Relaxed structures from a DFT study of NHNH adsorbed on Hf/N-terminated HfN(100)

They can include metastable forms and reference structures, such as a clean host or a free molecule. Learned potentials proposed many of the starting structures, and made any amorphous part.

A slab (H2Hf40N42), relaxed in rev-vdW-DF2 with the first 40 atoms held:
84
Lattice="10.1277 0 0 0 10.1277 0 0 0 22.5" pbc="T T F"
N 0.01 0 6
Hf 5.074 0 6
N 3.048 1.013 6
Hf 8.112 1.013 6
Hf 1.023 2.026 6
N 6.087 2.026 6
Hf 4.061 3.038 6
N 9.125 3.038 6
N 2.035 4.051 6
Hf 7.099 4.051 6
Hf 0.01 5.064 6
N 5.074 5.064 6
Hf 3.048 6.077 6
N 8.112 6.077 6
N 1.023 7.089 6
Hf 6.087 7.089 6
N 4.061 8.102 6
Hf 9.125 8.102 6
Hf 2.035 9.115 6
N 7.099 9.115 6
Hf 0.01 0 8.265
N 5.074 0 8.265
Hf 3.048 1.013 8.265
N 8.112 1.013 8.265
N 1.023 2.026 8.265
Hf 6.087 2.026 8.265
N 4.061 3.038 8.265
Hf 9.125 3.038 8.265
Hf 2.035 4.051 8.265
N 7.099 4.051 8.265
N 0.01 5.064 8.265
Hf 5.074 5.064 8.265
N 3.048 6.077 8.265
Hf 8.112 6.077 8.265
Hf 1.023 7.089 8.265
N 6.087 7.089 8.265
Hf 4.061 8.102 8.265
N 9.125 8.102 8.265
N 2.035 9.115 8.265
Hf 7.099 9.115 8.265
Hf 5.058 0.006 10.525
Hf 8.115 1.007 10.524
Hf 1.055 2.036 10.511
Hf 4.029 3.028 10.511
Hf 7.097 4.057 10.525
Hf 0.026 5.058 10.525
Hf 3.034 6.061 10.525
Hf 6.088 7.097 10.529
Hf 9.124 8.095 10.53
Hf 2.049 9.131 10.525
N 0.018 0.007 10.566
N 3.049 1.013 10.598
N 6.078 2.03 10.566
N 9.134 3.034 10.566
N 2.035 4.051 10.598
N 5.066 5.056 10.566
N 8.117 6.073 10.552
N 1.026 7.093 10.571
N 4.057 8.098 10.571
N 7.095 9.118 10.552
N 0.987 2.015 12.707
Hf 6.096 2.022 12.708
N 4.096 3.049 12.705
Hf 9.115 3.042 12.708
Hf 5.081 5.07 12.709
Hf 8.105 6.078 12.709
Hf 1.015 7.089 12.718
Hf 4.069 8.103 12.718
Hf 7.107 9.113 12.709
Hf 0.003 10.122 12.709
N 5.077 0.001 12.845
N 0.006 5.063 12.845
N 3.054 6.082 12.842
N 2.03 9.11 12.841
Hf 3.044 1.032 12.947
N 8.116 1.014 12.853
Hf 2.04 4.032 12.947
N 7.095 4.05 12.853
N 6.084 7.093 12.86
N 9.128 8.099 12.86
N 2.766 1.869 14.901
N 2.325 3.197 14.901
H 2.9 1.512 15.851
H 2.199 3.557 15.851

A slab (H2Hf40N42), relaxed in rev-vdW-DF2 with the first 40 atoms held:
84
Lattice="10.1277 0 0 0 10.1277 0 0 0 22.5" pbc="T T F"
N 0.01 0 6
Hf 5.074 0 6
N 3.048 1.013 6
Hf 8.112 1.013 6
Hf 1.023 2.026 6
N 6.087 2.026 6
Hf 4.061 3.038 6
N 9.125 3.038 6
N 2.035 4.051 6
Hf 7.099 4.051 6
Hf 0.01 5.064 6
N 5.074 5.064 6
Hf 3.048 6.077 6
N 8.112 6.077 6
N 1.023 7.089 6
Hf 6.087 7.089 6
N 4.061 8.102 6
Hf 9.125 8.102 6
Hf 2.035 9.115 6
N 7.099 9.115 6
Hf 0.01 0 8.265
N 5.074 0 8.265
Hf 3.048 1.013 8.265
N 8.112 1.013 8.265
N 1.023 2.026 8.265
Hf 6.087 2.026 8.265
N 4.061 3.038 8.265
Hf 9.125 3.038 8.265
Hf 2.035 4.051 8.265
N 7.099 4.051 8.265
N 0.01 5.064 8.265
Hf 5.074 5.064 8.265
N 3.048 6.077 8.265
Hf 8.112 6.077 8.265
Hf 1.023 7.089 8.265
N 6.087 7.089 8.265
Hf 4.061 8.102 8.265
N 9.125 8.102 8.265
N 2.035 9.115 8.265
Hf 7.099 9.115 8.265
Hf 5.053 0.001 10.529
Hf 8.133 1.005 10.529
Hf 1.039 1.998 10.521
Hf 4.054 3.028 10.531
Hf 7.088 4.067 10.533
Hf 10.124 5.053 10.515
Hf 3.067 6.093 10.528
N 8.111 6.093 10.541
N 1.02 7.082 10.545
Hf 6.076 7.103 10.543
Hf 9.129 8.118 10.527
Hf 2.045 9.13 10.46
N 0.017 -0.001 10.623
N 3.054 1.016 10.63
N 6.095 2.027 10.576
N 9.128 3.028 10.56
N 2.031 4.054 10.565
N 5.069 5.067 10.562
N 4.059 8.108 10.625
N 7.096 9.121 10.582
N 1.977 9 12.55
Hf 6.094 2.049 12.719
Hf 9.113 3.062 12.707
Hf 2.033 4.063 12.71
Hf 5.082 5.092 12.721
Hf 8.108 6.068 12.699
Hf 0.992 7.046 12.681
Hf 7.13 9.117 12.726
N 5.165 0.026 12.762
N 8.143 1.009 12.838
N 0.995 2.096 12.751
Hf 3.035 0.978 12.939
N 4.048 3.019 12.858
N 7.089 4.06 12.873
N 0.008 5.056 12.852
N 3.044 6.1 12.855
N 6.061 7.121 12.861
N 9.143 8.114 12.858
Hf 3.977 8.188 12.884
Hf 0.135 10.114 12.88
N 1.792 0.145 14.624
N 3.119 9.602 14.62
H 1.753 0.756 15.45
H 3.644 9.942 15.437
